Relaxed crystal structures

Sr2ZnAsN (P21/m), relaxed in r2SCAN+rVV10:
{"group": "P2_1/m", "cell": {"a": 6.856, "b": 4.012, "c": 8.531, "beta": 108}, "sites": [["Sr", "2e", 0.1841, 0.25, 0.3771], ["Sr", "2e", 0.2024, 0.25, 0.9665], ["Zn", "2e", 0.5354, 0.25, 0.7501], ["As", "2e", 0.6791, 0.25, 0.3012], ["N", "2e", 0.8272, 0.25, 0.8277]]}

Sr2ZnAsN (P4/mmm), relaxed in r2SCAN+rVV10:
{"group": "P4/mmm", "cell": {"a": 5.256, "c": 3.887}, "sites": [["N", "1a", 0, 0, 0], ["Zn", "1b", 0, 0, 0.5], ["Sr", "2f", 0, 0.5, 0], ["As", "1d", 0.5, 0.5, 0.5]]}

BaSrZnP2 (Cmc21), relaxed in r2SCAN+rVV10:
{"group": "Cmc2_1", "cell": {"a": 4.284, "b": 16.671, "c": 7.427}, "sites": [["Ba", "4a", 0, 0.2058, 0], ["Sr", "4a", 0, 0.0319, 0.3179], ["Zn", "4a", 0, 0.4113, 0.1679], ["P", "4a", 0, 0.1582, 0.5951], ["P", "4a", 0, 0.4437, 0.5228]]}

BaSrZnP2 (Cmc21), relaxed in r2SCAN+rVV10:
{"group": "Cmc2_1", "cell": {"a": 4.179, "b": 17.337, "c": 7.724}, "sites": [["Ba", "4a", 0, 0.0319, 0], ["Sr", "4a", 0, 0.2105, 0.3246], ["Zn", "4a", 0, 0.3759, 0.0947], ["P", "4a", 0, 0.1664, 0.7172], ["P", "4a", 0, 0.4196, 0.805]]}

Li4Sr3Si2N6 (C2/m), relaxed in r2SCAN+rVV10:
{"group": "C2/m", "cell": {"a": 6.103, "b": 9.622, "c": 6.178, "beta": 89.63}, "sites": [["Li", "8j", 0.1383, 0.3247, 0.1211], ["Sr", "2a", 0, 0, 0], ["Sr", "4h", 0, 0.1919, 0.5], ["Si", "4i", 0.3897, 0, 0.3277], ["N", "4i", 0.3181, 0, 0.6221], ["N", "8j", 0.1994, 0.3496, 0.7956]]}

SrCa2P2 (P-3m1), relaxed in r2SCAN+rVV10:
{"group": "P-3m1", "cell": {"a": 4.686, "c": 7.433}, "sites": [["Sr", "1a", 0, 0, 0], ["Ca", "2d", "1/3", "2/3", 0.3534], ["P", "2d", "1/3", "2/3", 0.7554]]}

SrCa2P2 (Pnma), relaxed in r2SCAN+rVV10:
{"group": "Pnma", "cell": {"a": 7.753, "b": 4.204, "c": 16.253}, "sites": [["Sr", "4c", 0.0176, 0.25, 0.3933], ["Ca", "4c", 0.1488, 0.25, 0.7839], ["Ca", "4c", 0.377, 0.25, 0.5657], ["P", "4c", 0.1473, 0.25, 0.2025], ["P", "4c", 0.7523, 0.25, 0.5419]]}
